Relaxed structures: Ca2Co2CSi

In Ca2Co2CSi, a fraction x of the C atoms was replaced by B. Every composition used one cell of 12 atoms with 2 of these sites, and the atoms and the lattice relaxed.

Ca2Co2CSi (C2/m), relaxed in r2SCAN (our DFT code):
{"group": "C2/m", "cell": {"a": 7.081, "b": 8.876, "c": 3.828, "beta": 122.71}, "sites": [["C", "2d", 0, 0.5, 0.5], ["Ca", "4g", 0, 0.3107, 0], ["Co", "4i", 0.2071, 0, 0.2069], ["Si", "2c", 0, 0, 0.5]]}

Ca2Co2CSi (C2/m), relaxed in PBEsol (our DFT code):
{"group": "C2/m", "cell": {"a": 7.063, "b": 8.781, "c": 3.807, "beta": 122.6}, "sites": [["C", "2d", 0, 0.5, 0.5], ["Ca", "4g", 0, 0.31, 0], ["Co", "4i", 0.2071, 0, 0.207], ["Si", "2c", 0, 0, 0.5]]}

Ca2Co2CSi (C2/m), relaxed in N12 (VASP):
{"group": "C2/m", "cell": {"a": 7.068, "b": 8.69, "c": 3.795, "beta": 122.47}, "sites": [["C", "2d", 0, 0.5, 0.5], ["Ca", "4g", 0, 0.3078, 0], ["Co", "4i", 0.2097, 0, 0.2096], ["Si", "2c", 0, 0, 0.5]]}

Ca2Co2CSi (C2/m), relaxed in r2SCAN+rVV10 (our DFT code):
{"group": "C2/m", "cell": {"a": 7.068, "b": 8.828, "c": 3.82, "beta": 122.7}, "sites": [["C", "2d", 0, 0.5, 0.5], ["Ca", "4g", 0, 0.3101, 0], ["Co", "4i", 0.2069, 0, 0.2068], ["Si", "2c", 0, 0, 0.5]]}

Ca2Co2CSi (C2/m), relaxed in HSE06 (our DFT code):
{"group": "C2/m", "cell": {"a": 7.058, "b": 8.89, "c": 3.808, "beta": 122.64}, "sites": [["C", "2d", 0, 0.5, 0.5], ["Ca", "4g", 0, 0.3109, 0], ["Co", "4i", "5/24", 0, 0.2081], ["Si", "2c", 0, 0, 0.5]]}

Ca2Co2CSi (started in C2/m), relaxed in HISS (our DFT code):
{"group": "Immm", "cell": {"a": 3.792, "b": 5.914, "c": 8.879}, "sites": [["C", "2d", 0, 0.5, 0], ["Ca", "4i", 0, 0, 0.3113], ["Co", "4g", 0, 0.2087, 0], ["Si", "2b", 0, 0.5, 0.5]]}

Ca4Co4BCSi2 (C2/m), relaxed in PBEsol (our DFT code):
{"group": "C2/m", "cell": {"a": 7.115, "b": 8.863, "c": 7.108, "beta": 114.73}, "sites": [["B", "2c", 0, 0, 0.5], ["C", "2b", 0, 0.5, 0], ["Ca", "8j", 0.2425, 0.3064, 0.2481], ["Co", "4i", 0.1455, 0.5, 0.8559], ["Co", "4i", 0.1521, 0, 0.3477], ["Si", "2a", 0, 0, 0], ["Si", "2d", 0, 0.5, 0.5]]}

Ca4Co4BCSi2 (C2/m), relaxed in N12 (VASP):
{"group": "C2/m", "cell": {"a": 7.119, "b": 8.777, "c": 7.113, "beta": 115.12}, "sites": [["B", "2c", 0, 0, 0.5], ["C", "2b", 0, 0.5, 0], ["Ca", "8j", 0.2434, 0.3043, 0.2489], ["Co", "4i", 0.1442, 0.5, 0.8574], ["Co", "4i", 0.1511, 0, 0.3487], ["Si", "2a", 0, 0, 0], ["Si", "2d", 0, 0.5, 0.5]]}

Ca4Co4BCSi2 (C2/m), relaxed in r2SCAN+rVV10 (our DFT code):
{"group": "C2/m", "cell": {"a": 7.121, "b": 8.913, "c": 7.114, "beta": 114.48}, "sites": [["B", "2c", 0, 0, 0.5], ["C", "2b", 0, 0.5, 0], ["Ca", "8j", 0.2421, 0.3065, 0.2481], ["Co", "4i", 0.1455, 0.5, 0.8559], ["Co", "4i", 0.1522, 0, 0.3475], ["Si", "2a", 0, 0, 0], ["Si", "2d", 0, 0.5, 0.5]]}

Ca4Co4BCSi2 (C2/m), relaxed in HSE06 (our DFT code):
{"group": "C2/m", "cell": {"a": 7.108, "b": 8.978, "c": 7.102, "beta": 114.62}, "sites": [["B", "2c", 0, 0, 0.5], ["C", "2b", 0, 0.5, 0], ["Ca", "8j", 0.242, 0.3069, 0.2485], ["Co", "4i", 0.1446, 0.5, 0.857], ["Co", "4i", 0.1518, 0, 0.3481], ["Si", "2a", 0, 0, 0], ["Si", "2d", 0, 0.5, 0.5]]}

Ca4Co4BCSi2 (C2/m), relaxed in HISS (our DFT code):
{"group": "C2/m", "cell": {"a": 7.076, "b": 8.965, "c": 7.069, "beta": 114.65}, "sites": [["B", "2c", 0, 0, 0.5], ["C", "2b", 0, 0.5, 0], ["Ca", "8j", 0.2417, 0.3071, 0.2487], ["Co", "4i", 0.1443, 0.5, 0.8575], ["Co", "4i", 0.1517, 0, 0.3481], ["Si", "2a", 0, 0, 0], ["Si", "2d", 0, 0.5, 0.5]]}

Ca2Co2BSi (C2/m), relaxed in r2SCAN (our DFT code):
{"group": "C2/m", "cell": {"a": 7.159, "b": 9.054, "c": 3.908, "beta": 123.06}, "sites": [["B", "2d", 0, 0.5, 0.5], ["Ca", "4g", 0, 0.3039, 0], ["Co", "4i", 0.1982, 0, 0.1978], ["Si", "2c", 0, 0, 0.5]]}

Ca2Co2BSi (C2/m), relaxed in PBEsol (our DFT code):
{"group": "C2/m", "cell": {"a": 7.148, "b": 8.949, "c": 3.875, "beta": 122.8}, "sites": [["B", "2d", 0, 0.5, 0.5], ["Ca", "4g", 0, 0.3032, 0], ["Co", "4i", 0.1985, 0, 0.1982], ["Si", "2c", 0, 0, 0.5]]}

Ca2Co2BSi (C2/m), relaxed in N12 (VASP):
{"group": "C2/m", "cell": {"a": 7.153, "b": 8.867, "c": 3.849, "beta": 122.53}, "sites": [["B", "2d", 0, 0.5, 0.5], ["Ca", "4g", 0, 0.3015, 0], ["Co", "4i", 0.2007, 0, 0.2006], ["Si", "2c", 0, 0, 0.5]]}

Ca2Co2BSi (C2/m), relaxed in HISS (our DFT code):
{"group": "C2/m", "cell": {"a": 7.081, "b": 9.077, "c": 3.88, "beta": 123.16}, "sites": [["B", "2d", 0, 0.5, 0.5], ["Ca", "4g", 0, 0.3041, 0], ["Co", "4i", 0.2003, 0, 0.2008], ["Si", "2c", 0, 0, 0.5]]}
